Relaxed structures from a DFT study of an O vacancy near the interface of amorphous HfO2 on amorphous InGa3Zn2O8

They can include metastable forms and reference structures, such as a clean host or a free molecule. Learned potentials proposed many of the starting structures, and made any amorphous part.

A periodic cell (Ga30Hf40In10O159Zn20, charge +1, net moment 1 μB), relaxed in r2SCAN:
259
Lattice="11 0 0 0 11 0 0 0 25.96" pbc="T T T"
O 8.148 1.05 0.029
Ga 1.099 4.852 0.115
O 0.506 1.278 0.374
Ga 1.865 9.351 0.461
O 4.277 10.982 0.623
O 4.451 5.716 0.698
O 0.52 8.127 0.748
O 3.464 8.44 0.814
Zn 4.779 1.859 0.915
In 9.694 2.403 1.071
O 9.813 6.388 1.218
O 7.923 9.512 1.377
In 10.021 9.83 1.625
O 1.617 5.538 1.708
O 7.116 5.89 1.695
Zn 6.885 7.852 1.721
Zn 7.472 0.456 1.778
O 1.189 10.351 1.923
Ga 4.526 9.753 2.029
Ga 1.363 1.276 2.131
O 3.077 2.035 2.103
Zn 5.593 4.621 2.08
O 5.819 2.697 2.312
In 3.384 6.727 2.342
Ga 0.3 7.009 2.425
O 9.409 0.7 2.488
O 0.472 2.93 2.49
O 8.683 3.583 2.475
Ga 8.82 5.424 2.548
Zn 2.63 3.806 2.75
O 5.154 8.04 2.832
O 5.929 10.986 2.866
O 1.822 7.879 3.077
O 10.225 8.537 3.247
O 4.147 4.975 3.38
O 3.514 10.258 3.492
Zn 4.215 1.19 3.568
Zn 7.304 2.76 3.569
O 10.505 5.729 3.587
Ga 1.758 9.663 3.694
Ga 0.211 4.096 3.935
O 1.106 0.626 4.062
O 8.037 6.032 4.181
In 10.062 1.028 4.529
Ga 6.733 10.596 4.481
O 1.915 4.237 4.601
In 8.912 7.843 4.642
Ga 5.308 7.832 4.707
O 7.018 8.818 4.687
O 7.988 0.967 4.902
O 3.426 6.929 4.939
O 10.188 3.074 5.074
O 6.551 3.534 5.115
O 3.683 1.968 5.202
Ga 3.455 5.089 5.197
Ga 7.167 5.157 5.548
O 1.551 9.266 5.521
O 5.864 6.418 5.723
O 5.842 0.241 5.944
In 1.918 1.228 5.984
Zn 5.006 2.895 6.204
Ga 2.717 8.043 6.196
O 4.54 8.695 6.363
O 10.758 0.315 6.498
O 9.72 7.916 6.516
Zn 0.012 9.332 6.718
Ga 7.428 1.112 6.757
Ga 10.436 3.429 6.865
O 4.038 4.527 6.862
Ga 4.728 10.386 7.11
O 7.945 5.186 7.241
O 1.037 2.615 7.3
O 10.534 5.173 7.349
Zn 5.646 7.244 7.415
O 2.996 10.985 7.363
O 6.288 2.319 7.572
O 9.075 2.319 7.57
Ga 9.098 6.617 7.682
O 1.978 7.496 7.77
O 8.296 10.758 7.766
Ga 9.913 0.63 8.204
O 7.393 7.647 8.24
Zn 0.906 5.917 8.359
O 5.771 10.425 8.602
In 7.671 3.612 8.673
O 0.365 9.865 8.66
Ga 4.189 4.676 8.797
O 4.531 6.672 8.884
Ga 7.431 9.434 8.858
Ga 2.186 10.348 8.907
Zn 1.762 2.656 9.011
O 3.759 2.869 9.144
Zn 5.463 1.528 9.184
O 10.19 6.931 9.25
Ga 2.854 7.415 9.484
O 6 4.637 9.581
O 2.372 5.488 9.624
O 3.463 9.202 9.581
O 1.95 0.787 9.976
O 9.905 1.027 10.041
Ga 10.704 8.729 10.033
O 7.172 2.056 10.084
O 8.925 9.36 10.131
In 6.314 6.657 10.189
O 8.853 4.18 10.442
O 6.412 8.85 10.484
O 1.334 7.878 10.608
Ga 9.54 5.89 10.71
Ga 4.856 9.903 10.692
O 4.85 0.722 10.802
O 1.128 3.157 10.753
Ga 8.3 0.933 11.01
Zn 0.486 0.478 11.151
In 3.317 2.012 11.202
O 8.13 6.88 11.201
Ga 1.845 4.813 11.425
Zn 7.214 3.477 11.543
O 3.548 4.039 11.68
O 10.974 5.337 11.691
Ga 7.938 8.822 11.693
O 5.061 6.708 11.862
O 0.07 9.635 11.856
In 10.262 3.153 11.999
O 7.684 10.693 12.219
O 4.5 9.377 12.399
O 8.344 2.111 12.5
Ga 4.737 5.081 12.515
Ga 1.133 8.073 12.496
O 10.982 1.317 12.837
O 2.106 6.351 12.818
O 2.811 0.963 12.929
O 6.243 4.149 12.971
Zn 5.685 8.071 13.19
O 1.302 3.756 13.326
O 10.583 7.431 13.397
O 7.583 8.269 13.392
Zn 10.351 10.429 13.465
Zn 3.452 10.247 13.636
O 9.716 4.205 13.8
Hf 0.247 5.544 13.862
Hf 7.417 0.823 14.08
Hf 1.572 1.98 14.092
O 2.103 8.643 14.061
O 4.292 5.257 14.361
Zn 8.924 7.482 14.524
O 5.736 2.037 14.693
Hf 3.177 6.939 14.691
O 8.907 10.682 14.746
Hf 5.728 4.029 15.027
O 4.915 7.959 14.97
O 0.497 10.768 15.057
O 8.485 2.149 15.337
O 6.116 10.63 15.267
O 1.663 5.685 15.355
O 3.056 2.478 15.489
O 3.292 10.607 15.53
O 7.318 5.081 15.582
O 10.072 5.973 15.607
O 0.44 2.158 15.777
Hf 9.123 4.111 15.784
Hf 9.941 0.849 16.11
Hf 4.607 1.004 16.1
Hf 1.568 9.471 16.138
O 7.952 7.885 16.155
Hf 6.173 8.873 16.402
O 2.701 7.68 16.59
O 10.994 8.124 16.701
O 5.413 3.941 17.015
O 10.963 4.12 17.029
Hf 1.843 2.997 17.143
Hf 0.688 6.222 17.059
O 5.478 7.194 17.537
O 10.108 10.395 17.523
O 5.959 1.209 17.61
O 8.443 4.275 17.703
Hf 9.139 8.501 17.731
Hf 6.856 5.643 17.775
O 9.519 1.836 17.901
O 3.499 1.872 17.884
O 4.947 9.719 17.919
O 7.492 9.703 17.893
O 2.141 10.113 17.89
O 2.194 4.829 18.009
Hf 3.698 8.087 18.403
O 1.042 1.822 18.591
O 8.246 6.848 18.671
Hf 5.295 2.852 18.779
Hf 10.061 3.648 18.871
O 10.762 5.759 18.886
O 1.663 7.507 18.959
Hf 6.402 10.928 19.194
Hf 10.067 0.429 19.27
Hf 2.659 0.511 19.306
O 6.054 4.799 19.391
O 10.144 8.421 19.533
O 3.856 6.495 19.686
O 6.92 2.1 19.802
Hf 1.799 5.624 19.899
O 4.626 0.926 19.991
O 3.253 9.418 20.071
O 8.351 10.801 20.119
O 8.842 4.515 20.23
O 0.778 10.783 20.171
O 4.181 3.436 20.394
O 0.712 3.935 20.352
Hf 9.48 6.476 20.414
O 9.842 2.096 20.503
Hf 0.98 8.763 20.464
O 6.146 9.706 20.923
O 2.351 1.617 21.146
Hf 4.772 5.309 21.131
O 0.421 6.789 21.249
Hf 7.689 3.201 21.288
O 8.073 7.644 21.317
Hf 0.562 2.342 21.548
O 2.675 5.572 21.725
Hf 4.367 9.005 21.817
Hf 8.094 9.606 21.785
Hf 4.235 1.977 21.937
O 10.237 9.484 21.89
O 6.675 4.849 21.957
O 5.328 7.14 22.044
O 2.292 8.409 22.114
O 6.264 2.095 22.51
O 9.203 5.641 22.455
O 4.231 10.929 22.474
O 4.28 3.935 22.848
Hf 7.286 6.594 22.912
O 8.728 2.796 23.001
Hf 1.629 6.755 23.029
O 0.41 0.955 23.228
O 0.495 3.479 23.212
O 7.305 8.614 23.529
O 8.618 10.791 23.456
Hf 10.655 10.153 23.675
Hf 9.666 4.367 23.95
O 0.327 8.203 23.904
O 3.177 1.687 23.995
O 4.235 8.885 23.955
Hf 7.162 2.055 24.376
O 3.099 6.277 24.363
O 5.844 5.894 24.491
Hf 3.944 10.837 24.5
O 6.079 0.221 24.638
O 0.347 5.82 24.621
Hf 1.287 2.122 24.682
Hf 4.225 4.406 24.721
O 8.529 6.355 24.703
O 1.913 10.348 24.898
Hf 7.5 9.868 25.133
O 8.133 3.724 25.228
O 5.502 2.932 25.336
Hf 4.606 7.402 25.263
Hf 10.164 7.362 25.356
O 9.608 9.417 25.397
O 2.441 3.731 25.477
O 10.749 3.605 25.661
Zn 7.241 5.324 25.826
O 6.164 8.462 25.94

A periodic cell (Ga30Hf40In10O159Zn20), relaxed in r2SCAN:
259
Lattice="11 0 0 0 11 0 0 0 25.96" pbc="T T T"
O 8.093 1.162 0.01
Ga 0.811 4.879 0.274
O 0.447 1.25 0.403
Ga 1.818 9.309 0.509
O 4.197 0.014 0.614
O 4.378 5.819 0.608
O 0.731 7.856 0.632
Zn 4.606 1.925 0.853
O 3.482 8.499 0.867
O 10.164 5.881 1.013
In 9.594 2.451 1.143
O 7.773 9.722 1.337
Zn 6.937 7.954 1.729
In 9.824 9.981 1.676
Zn 7.212 0.861 1.784
O 1.754 5.448 1.789
O 7.263 6.027 1.776
Ga 4.503 9.756 2.011
O 1.024 10.286 1.957
O 2.997 2.024 2.095
Ga 1.271 1.277 2.161
O 5.865 2.317 2.301
Ga 0.415 6.931 2.347
O 0.378 2.951 2.415
In 3.487 6.671 2.366
O 8.522 3.693 2.547
O 9.222 0.839 2.581
Zn 2.677 3.833 2.639
Ga 8.93 5.544 2.584
O 9.848 8.1 2.627
Zn 6.106 4.139 2.857
O 5.163 8.025 2.861
O 5.893 10.841 2.85
O 1.839 7.887 3.079
O 4.297 4.832 3.376
Zn 4.345 1.232 3.484
O 3.485 10.313 3.456
O 10.613 5.698 3.56
Ga 1.793 9.674 3.692
Ga 0.23 4.033 3.911
O 1.085 0.645 4.083
Zn 8.333 2.694 4.24
O 8.243 6.26 4.269
Ga 6.771 10.622 4.408
O 1.943 4.06 4.568
In 9.09 8.176 4.596
In 10.029 0.073 4.688
Ga 5.412 7.847 4.687
O 6.713 3.712 4.828
O 7.037 8.865 4.774
O 3.389 6.757 4.891
O 8.016 0.898 5.128
O 3.799 2.088 5.103
O 10.103 3.118 5.068
Ga 3.488 4.926 5.148
Ga 7.317 5.309 5.504
O 1.555 9.195 5.504
O 5.88 6.406 5.692
O 5.679 0.235 5.764
In 1.984 1.424 5.87
Zn 5.237 2.915 6.039
Ga 2.686 7.9 6.098
O 4.497 8.618 6.301
O 9.789 7.955 6.551
O 10.971 0.394 6.681
Ga 10.531 3.49 6.819
O 4.172 4.462 6.816
Zn 0.114 9.337 6.833
Ga 7.16 0.706 6.919
Ga 4.644 10.33 6.973
O 1.223 2.84 7.206
O 8.013 5.181 7.217
O 3.001 0.06 7.304
O 10.619 5.249 7.275
Zn 5.677 7.24 7.377
O 6.408 2.302 7.475
Ga 9.201 6.6 7.631
O 2.021 7.461 7.744
O 9.329 2.477 7.777
O 8.468 10.71 7.807
Ga 9.965 0.762 8.235
O 7.423 7.615 8.23
O 5.999 10.529 8.229
Zn 0.959 5.893 8.373
In 7.752 3.587 8.644
Ga 4.25 4.659 8.727
O 0.477 9.784 8.733
O 4.569 6.657 8.848
Ga 7.535 9.386 8.84
Ga 2.248 10.381 8.859
Zn 1.778 2.669 8.973
Zn 5.444 1.626 9.121
O 3.798 2.874 9.144
O 10.234 6.899 9.275
Ga 2.901 7.419 9.443
O 6.053 4.619 9.51
O 3.564 9.22 9.478
O 2.422 5.477 9.614
O 1.955 0.805 9.939
O 9.91 0.987 10.1
O 7.166 2.044 10.059
In 6.344 6.641 10.138
Ga 10.769 8.684 10.064
O 8.976 9.302 10.162
O 6.416 8.906 10.395
O 8.86 4.171 10.477
O 4.814 0.669 10.648
O 1.437 7.866 10.627
O 1.153 3.156 10.724
Ga 9.549 5.881 10.726
Ga 4.842 9.869 10.748
Ga 8.283 0.928 11.018
Zn 0.517 0.436 11.139
In 3.324 1.999 11.186
O 8.121 6.868 11.188
Ga 1.869 4.807 11.409
Zn 7.236 3.482 11.541
O 3.562 4.02 11.693
O -0.001 5.326 11.689
Ga 7.936 8.817 11.682
O 5.103 6.703 11.825
O 0.122 9.603 11.87
In 10.284 3.129 11.999
O 7.636 10.682 12.208
O 4.519 9.352 12.434
O 8.341 2.096 12.502
Ga 4.746 5.087 12.509
Ga 1.173 8.041 12.513
O 0.006 1.291 12.816
O 2.131 6.323 12.837
O 2.844 0.942 12.911
O 6.237 4.132 12.96
Zn 5.71 8.02 13.218
O 1.301 3.718 13.319
O 10.601 7.406 13.388
O 7.604 8.252 13.377
Zn 10.388 10.417 13.47
Zn 3.466 10.227 13.675
O 9.719 4.189 13.796
Hf 0.255 5.515 13.865
Hf 7.412 0.809 14.094
Hf 1.585 1.944 14.098
O 2.12 8.63 14.075
O 4.306 5.267 14.354
Zn 8.937 7.475 14.543
O 5.731 2.029 14.698
Hf 3.175 6.929 14.728
O 8.932 10.688 14.729
Hf 5.725 4.022 15.036
O 4.914 7.955 14.976
O 0.532 10.796 15.055
O 8.47 2.142 15.341
O 6.122 10.624 15.283
O 1.653 5.669 15.373
O 3.047 2.471 15.487
O 7.309 5.078 15.569
O 10.056 5.97 15.593
O 3.299 10.604 15.551
O 0.416 2.19 15.752
Hf 9.111 4.107 15.792
Hf 9.943 0.861 16.116
Hf 4.601 1.016 16.124
O 7.938 7.915 16.149
Hf 1.554 9.47 16.169
Hf 6.152 8.876 16.447
O 2.688 7.686 16.609
O 10.974 8.126 16.696
O 5.394 3.931 17.017
O 10.93 4.126 17.038
Hf 1.817 3.012 17.143
Hf 0.656 6.22 17.076
O 5.45 7.187 17.546
O 10.1 10.398 17.515
O 5.935 1.211 17.633
O 8.412 4.276 17.7
Hf 9.114 8.51 17.747
Hf 6.819 5.631 17.804
O 9.495 1.836 17.9
O 3.478 1.895 17.888
O 7.47 9.707 17.924
O 2.131 10.131 17.894
O 2.158 4.844 18.011
O 4.929 9.711 17.956
Hf 3.661 8.09 18.445
O 1.023 1.827 18.559
O 8.202 6.855 18.675
Hf 5.256 2.854 18.817
Hf 10.026 3.651 18.892
O 10.709 5.774 18.883
O 1.621 7.526 18.971
Hf 6.369 10.943 19.246
Hf 10.027 0.426 19.282
Hf 2.631 0.535 19.327
O 6.024 4.792 19.409
O 10.098 8.444 19.544
O 3.808 6.487 19.697
O 6.885 2.11 19.828
Hf 1.742 5.637 19.911
O 4.589 0.948 19.996
O 3.209 9.434 20.092
O 8.319 10.815 20.143
O 8.802 4.521 20.242
O 0.749 10.796 20.157
O 0.67 3.933 20.334
O 4.156 3.456 20.439
Hf 9.42 6.491 20.438
O 9.82 2.094 20.5
Hf 0.934 8.782 20.504
O 6.11 9.754 20.974
O 2.304 1.651 21.142
Hf 4.699 5.337 21.201
O 0.362 6.789 21.24
Hf 7.602 3.255 21.322
O 8.034 7.683 21.331
Hf 0.509 2.35 21.579
O 2.603 5.571 21.728
Hf 8.084 9.625 21.831
Hf 4.316 9.054 21.859
O 10.236 9.524 21.902
Hf 4.155 2.042 22.012
O 6.605 4.897 21.979
O 5.267 7.188 22.051
O 2.224 8.42 22.137
O 6.179 2.148 22.526
O 9.111 5.673 22.462
O 4.151 10.991 22.497
O 4.196 3.995 22.915
O 8.627 2.841 23.028
Hf 7.233 6.645 22.967
Hf 1.552 6.736 23.052
O 0.387 0.962 23.247
O 0.396 3.498 23.199
O 7.261 8.663 23.549
O 8.649 10.765 23.518
Hf 10.655 10.156 23.73
O 0.21 8.163 23.875
O 3.08 1.731 24.046
Hf 9.564 4.422 23.988
O 4.19 8.948 23.962
O 3.07 6.359 24.307
Hf 7.042 2.165 24.424
O 5.814 5.955 24.488
Hf 3.847 10.869 24.531
O 0.278 5.774 24.561
O 6.022 0.279 24.657
Hf 1.173 2.187 24.727
O 8.488 6.405 24.747
Hf 4.069 4.5 24.819
O 1.831 10.284 24.92
O 7.991 3.834 25.238
Hf 7.463 9.957 25.174
Hf 4.586 7.453 25.276
O 5.376 3.005 25.369
Hf 10.174 7.354 25.392
O 2.267 3.825 25.521
O 9.644 9.417 25.509
O 10.623 3.512 25.618
Zn 7.111 5.414 25.929
O 6.157 8.486 25.938

A periodic cell (Ga30Hf40In10O159Zn20, charge +1, net moment 1 μB), relaxed in r2SCAN:
259
Lattice="11 0 0 0 11 0 0 0 25.96" pbc="T T T"
O 8.202 1.153 0.035
Ga 1.126 4.825 0.08
O 5.742 8.765 0.262
O 0.571 1.221 0.394
Ga 1.714 9.301 0.395
O 4.122 10.997 0.618
O 4.36 5.684 0.733
O 0.334 8.071 0.66
O 3.241 8.337 0.825
O 9.659 6.125 0.917
Zn 4.722 1.824 0.986
In 9.722 2.327 1.123
O 7.892 9.468 1.267
O 1.497 5.599 1.639
In 9.98 9.761 1.559
Zn 7.454 0.386 1.674
O 7.086 5.91 1.683
Zn 6.867 7.848 1.683
Ga 4.562 9.571 1.809
O 1.136 10.262 1.923
Zn 5.563 4.683 2.04
Ga 1.382 1.201 2.137
O 3.096 1.875 2.237
O 5.707 2.777 2.321
Ga 0.223 6.954 2.277
O 8.593 3.504 2.433
In 3.253 6.598 2.417
O 9.37 0.589 2.478
Ga 8.778 5.336 2.484
O 0.347 2.732 2.578
O 5.112 7.887 2.801
O 5.949 10.946 2.823
O 1.681 7.789 3.108
O 10.016 8.333 3.066
O 10.456 5.639 3.414
O 3.566 10.002 3.4
Zn 7.203 2.752 3.529
Zn 3.196 3.298 3.479
O 4.223 4.974 3.522
Zn 4.221 0.807 3.638
Ga 1.771 9.567 3.657
Ga 0.332 4.1 3.835
O 1.138 0.535 4.061
O 8.025 5.931 4.172
In 10.093 1.118 4.427
Ga 6.792 10.57 4.434
In 8.866 7.752 4.619
O 1.951 4.292 4.683
Ga 5.27 7.817 4.659
O 6.996 8.781 4.657
O 8.027 0.937 4.884
O 3.375 7.001 4.945
O 10.268 3.128 5.041
O 3.641 1.971 5.077
O 6.553 3.46 5.155
Ga 3.491 5.212 5.309
Ga 7.12 5.118 5.54
O 1.554 9.299 5.528
O 5.798 6.383 5.702
O 5.821 0.253 5.86
In 1.871 1.152 5.988
Zn 4.974 2.854 6.197
Ga 2.719 8.104 6.24
O 4.56 8.694 6.373
O 10.74 0.33 6.461
O 9.717 7.895 6.474
Ga 7.437 1.136 6.703
Zn 10.967 9.351 6.681
Ga 10.468 3.442 6.827
O 4.043 4.489 6.906
Ga 4.773 10.388 7.088
O 7.917 5.199 7.229
O 1.046 2.587 7.301
O 10.532 5.167 7.382
Zn 5.67 7.246 7.397
O 3.037 10.998 7.351
O 9.072 2.344 7.523
O 6.271 2.292 7.565
Ga 9.107 6.608 7.669
O 8.292 10.773 7.733
O 2.006 7.47 7.788
Ga 9.9 0.666 8.162
O 7.407 7.657 8.231
Zn 0.916 5.911 8.383
In 7.679 3.611 8.648
O 0.393 9.848 8.63
O 5.79 10.434 8.589
Ga 4.208 4.669 8.84
Ga 7.452 9.448 8.843
O 4.559 6.66 8.884
Ga 2.205 10.344 8.889
Zn 1.772 2.655 9.009
Zn 5.476 1.515 9.191
O 3.772 2.862 9.172
O 10.203 6.941 9.244
Ga 2.878 7.406 9.5
O 6.024 4.624 9.624
O 3.482 9.197 9.564
O 2.392 5.486 9.655
O 1.967 0.777 9.968
O 9.909 1.033 10.006
Ga 10.725 8.732 10.015
O 7.186 2.063 10.07
O 8.945 9.37 10.117
In 6.335 6.665 10.187
O 8.866 4.191 10.43
O 6.427 8.863 10.479
O 1.348 7.88 10.621
Ga 9.556 5.898 10.703
Ga 4.862 9.9 10.684
O 4.868 0.717 10.818
O 1.139 3.153 10.753
Ga 8.319 0.957 11.004
Zn 0.479 0.484 11.116
In 3.321 2.003 11.208
O 8.151 6.895 11.202
Zn 7.207 3.506 11.506
Ga 1.857 4.793 11.451
O 3.568 4.027 11.714
O 10.975 5.337 11.711
Ga 7.956 8.845 11.681
O 5.071 6.698 11.857
O 0.081 9.638 11.87
In 10.254 3.184 12.018
O 7.722 10.714 12.22
O 4.477 9.355 12.379
O 8.339 2.143 12.496
Ga 4.758 5.077 12.535
Ga 1.138 8.073 12.506
O 10.968 1.327 12.8
O 2.12 6.352 12.843
O 2.8 0.963 12.933
O 6.298 4.187 12.982
Zn 5.686 8.072 13.166
O 1.304 3.751 13.314
O 10.594 7.418 13.422
O 7.579 8.291 13.377
Zn 10.379 10.47 13.464
Zn 3.465 10.257 13.619
O 9.726 4.215 13.865
Hf 0.266 5.534 13.891
Hf 7.431 0.853 14.08
Hf 1.538 1.96 14.095
O 2.101 8.646 14.082
O 4.35 5.26 14.395
Zn 8.929 7.484 14.481
O 5.727 2.071 14.709
Hf 3.196 6.932 14.701
O 8.95 10.729 14.744
Hf 5.831 4.059 15.03
O 4.931 7.964 14.958
O 0.583 10.905 15.059
O 6.137 10.655 15.236
O 8.447 2.179 15.368
O 1.704 5.651 15.374
O 2.992 2.411 15.515
O 3.347 10.581 15.52
O 7.413 5.088 15.645
O 0.319 2.335 15.714
O 10.141 5.956 15.668
Hf 9.224 4.09 15.88
Hf 9.953 0.917 16.109
Hf 4.618 1.014 16.109
O 7.98 7.91 16.106
Hf 1.605 9.509 16.118
Hf 6.188 8.899 16.363
O 2.71 7.676 16.598
O 0.037 8.161 16.656
O 5.468 4.026 17.04
Hf 0.759 6.261 17.069
Hf 1.844 3.021 17.157
O 0.005 4.139 17.16
O 5.51 7.239 17.545
O 10.185 10.442 17.486
O 6.007 1.272 17.586
Hf 9.18 8.58 17.63
O 8.488 4.354 17.828
Hf 6.845 5.661 17.772
O 7.546 9.78 17.791
O 3.553 1.918 17.896
O 9.549 1.891 17.911
O 4.981 9.774 17.866
O 2.234 10.072 17.885
O 2.252 4.854 18.017
Hf 3.715 8.133 18.417
O 1.095 1.746 18.519
O 8.245 6.955 18.64
Hf 5.344 2.88 18.791
O 10.802 5.803 18.888
Hf 10.072 3.696 18.976
O 1.682 7.541 18.982
Hf 6.447 10.951 19.139
Hf 2.737 0.504 19.287
Hf 10.125 0.454 19.255
O 6.126 4.833 19.447
O 10.161 8.502 19.464
O 3.877 6.504 19.683
O 6.981 2.19 19.82
Hf 1.828 5.648 19.904
O 4.707 0.942 19.977
O 3.312 9.445 20.089
O 0.844 10.805 20.148
O 8.379 10.831 20.076
Hf 9.489 6.647 20.246
O 0.803 3.904 20.304
O 4.246 3.434 20.424
O 9.925 2.106 20.49
O 9.017 4.65 20.537
Hf 1.011 8.805 20.506
O 6.173 9.626 20.735
O 2.43 1.582 21.128
Hf 4.787 5.314 21.153
O 0.374 6.785 21.263
Hf 7.641 3.3 21.355
Hf 0.646 2.312 21.537
O 8.243 7.601 21.539
O 2.682 5.569 21.726
Hf 8.087 9.618 21.717
Hf 4.445 9.024 21.839
O 10.3 9.517 21.817
Hf 4.285 1.973 21.967
O 6.719 4.968 22.052
O 5.261 7.123 22.056
O 2.307 8.402 22.098
O 6.291 2.136 22.55
O 4.391 10.927 22.496
O 4.303 3.943 22.881
O 8.736 2.789 22.996
Hf 1.613 6.741 23.036
Hf 7.105 6.797 23.083
O 0.407 0.946 23.199
O 0.594 3.429 23.192
O 6.778 8.875 23.247
O 8.617 10.639 23.413
O 9.032 5.951 23.58
Hf 10.704 10.116 23.652
O 0.286 8.152 23.86
O 3.217 1.625 23.965
Hf 9.777 4.18 24.032
O 4.121 8.845 23.982
O 3.072 6.25 24.384
Hf 7.118 2.096 24.471
Hf 3.998 10.798 24.526
O 0.373 5.752 24.595
O 5.818 5.963 24.594
O 6.109 0.227 24.746
Hf 1.345 2.015 24.692
Hf 4.215 4.403 24.768
O 1.841 10.338 24.845
Hf 7.504 9.693 25.044
O 7.918 7.553 25.051
O 8.12 3.821 25.233
Hf 9.97 7.28 25.19
O 5.472 2.925 25.385
Hf 4.468 7.408 25.356
O 9.657 9.51 25.36
O 2.454 3.663 25.472
O 10.795 3.492 25.675
Zn 7.411 5.514 25.789
